Relaxed structures from a DFT study of a (001) superlattice of rutile TiO2 and ZrO2; 2 and 1 cation planes in turn, stress-free

They can include metastable forms, forms that only their symmetry keeps from distorting, and reference structures, such as a clean host or a free molecule. Many lattices were held, and may come from another functional. Learned potentials proposed many of the starting structures, and made any amorphous part.

A crystal, started in the rutile structure (Ti2ZrO6), relaxed in PBEsol with the lattice free:
{"group": "C2/c", "cell": {"a": 6.616, "b": 6.627, "c": 18.263, "beta": 90.04}, "sites": [["O", "8f", 0.0002, 0.1861, 0.5001], ["O", "8f", 0.0003, 0.2012, 0.6609], ["O", "8f", 0.0005, 0.1982, 0.1626], ["O", "8f", 0.186, 0.4994, 0.2498], ["O", "8f", 0.1996, 0.4984, 0.0883], ["O", "8f", 0.2001, 0.4984, 0.4119], ["Ti", "8f", 0.0072, 0.0102, 0.5832], ["Ti", "8f", 0.0083, 0.4865, 0.1668], ["Zr", "4b", 0, 0.5, 0], ["Zr", "4e", 0, 0.0099, 0.75]]}

A crystal, started in the rutile structure (Ti2ZrO6), relaxed in r2SCAN+rVV10 with the lattice free:
{"group": "C2/c", "cell": {"a": 6.607, "b": 6.616, "c": 18.331, "beta": 90.01}, "sites": [["O", "8f", 0.0001, 0.1857, 0.5001], ["O", "8f", 0.0001, 0.2012, 0.6611], ["O", "8f", 0.0002, 0.1994, 0.1624], ["O", "8f", 0.1857, 0.4998, 0.2499], ["O", "8f", 0.2003, 0.4989, 0.0883], ["O", "8f", 0.2005, 0.4989, 0.4118], ["Ti", "8f", 0.003, 0.0076, 0.5833], ["Ti", "8f", 0.0036, 0.4904, 0.1667], ["Zr", "4b", 0, 0.5, 0], ["Zr", "4e", 0, 0.0072, 0.75]]}

A crystal, started in the rutile structure (Ti2ZrO6), relaxed in LDA with the lattice free:
{"group": "Cmcm", "cell": {"a": 6.559, "b": 6.559, "c": 18.142}, "sites": [["O", "8f", 0, 0.1859, 0], ["O", "8f", 0, 0.2006, 0.1617], ["O", "8f", 0, 0.2008, 0.6616], ["O", "8g", 0.1859, 0.5, 0.75], ["O", "16h", 0.2007, 0.4999, 0.0884], ["Ti", "8f", 0, 0.0004, 0.5832], ["Ti", "8f", 0, 0.4994, 0.1668], ["Zr", "4b", 0, 0.5, 0], ["Zr", "4c", 0, 0.0007, 0.75]]}
